Relaxed structures: P-3m1 PtSe2(0001) on R-3m Sb2Te2Se(0001)

9 cells of PtSe2(0001) on 7 of Sb2Te2Se(0001), with [1-210] along [41-50]; the film is strained by −0.7% and −0.7% in the plane and +1.2% along its normal. The learned potential PET-MAD placed the film on the substrate, for up to three pairs of terminations. DFT then relaxed up to 6 Å on each side of the interface, with the rest of the substrate held and the rest of the film rigid, and the same atoms of each slab alone.

The strained slab of P-3m1 PtSe2(0001) alone (27 Pt and 54 Se atoms), relaxed in r2SCAN+rVV10:
81
Lattice="-2.0995 10.9095 0 -8.3982 -7.273 0 0 0 26.88" pbc="T T F"
Se -6.19 -4.503 6.777
Se -3.392 -2.079 6.777
Se -6.891 -0.867 6.777
Se -0.592 0.345 6.777
Se -4.091 1.557 6.776
Se -7.59 2.77 6.777
Se -1.292 3.981 6.777
Se -4.791 5.194 6.776
Se -1.992 7.619 6.777
Pt -8.29 -4.907 8.101
Pt -5.491 -2.482 8.1
Pt -8.99 -1.27 8.1
Pt -2.691 -0.058 8.1
Pt -6.19 1.154 8.101
Pt -9.689 2.366 8.1
Pt -3.391 3.578 8.1
Pt -6.889 4.791 8.101
Pt -4.091 7.215 8.101
Se -7.591 -2.886 9.402
Se -4.791 -0.462 9.402
Se -8.291 0.75 9.402
Se -1.992 1.962 9.402
Se -5.491 3.175 9.402
Se -8.99 4.387 9.401
Se -2.692 5.599 9.402
Se -6.191 6.812 9.402
Se -3.391 9.236 9.402
Se -6.193 -4.5 12.124
Se -3.394 -2.076 12.124
Se -6.893 -0.864 12.124
Se -0.594 0.348 12.124
Se -4.093 1.56 12.124
Se -7.593 2.772 12.124
Se -1.294 3.985 12.124
Se -4.793 5.197 12.124
Se -1.994 7.621 12.124
Pt -8.293 -4.905 13.442
Pt -5.493 -2.48 13.442
Pt -8.992 -1.268 13.442
Pt -2.694 -0.056 13.442
Pt -6.193 1.156 13.442
Pt -9.692 2.368 13.442
Pt -3.393 3.581 13.442
Pt -6.893 4.793 13.442
Pt -4.093 7.217 13.442
Se -7.593 -2.884 14.76
Se -4.793 -0.46 14.76
Se -8.293 0.752 14.76
Se -1.994 1.964 14.76
Se -5.493 3.177 14.76
Se -8.992 4.389 14.76
Se -2.694 5.601 14.76
Se -6.193 6.813 14.76
Se -3.393 9.237 14.76
Se -6.191 -4.498 17.482
Se -3.391 -2.074 17.482
Se -6.891 -0.862 17.482
Se -0.592 0.35 17.482
Se -4.091 1.562 17.482
Se -7.591 2.775 17.482
Se -1.292 3.987 17.482
Se -4.791 5.199 17.482
Se -1.992 7.623 17.482
Pt -8.29 -4.901 18.783
Pt -5.49 -2.477 18.783
Pt -8.989 -1.265 18.783
Pt -2.691 -0.052 18.783
Pt -6.19 1.16 18.783
Pt -9.689 2.372 18.783
Pt -3.391 3.584 18.783
Pt -6.89 4.796 18.783
Pt -4.09 7.221 18.783
Se -7.589 -2.881 20.104
Se -4.79 -0.457 20.104
Se -8.289 0.755 20.104
Se -1.99 1.968 20.104
Se -5.49 3.18 20.104
Se -8.989 4.392 20.104
Se -2.69 5.604 20.104
Se -6.189 6.816 20.104
Se -3.39 9.241 20.104
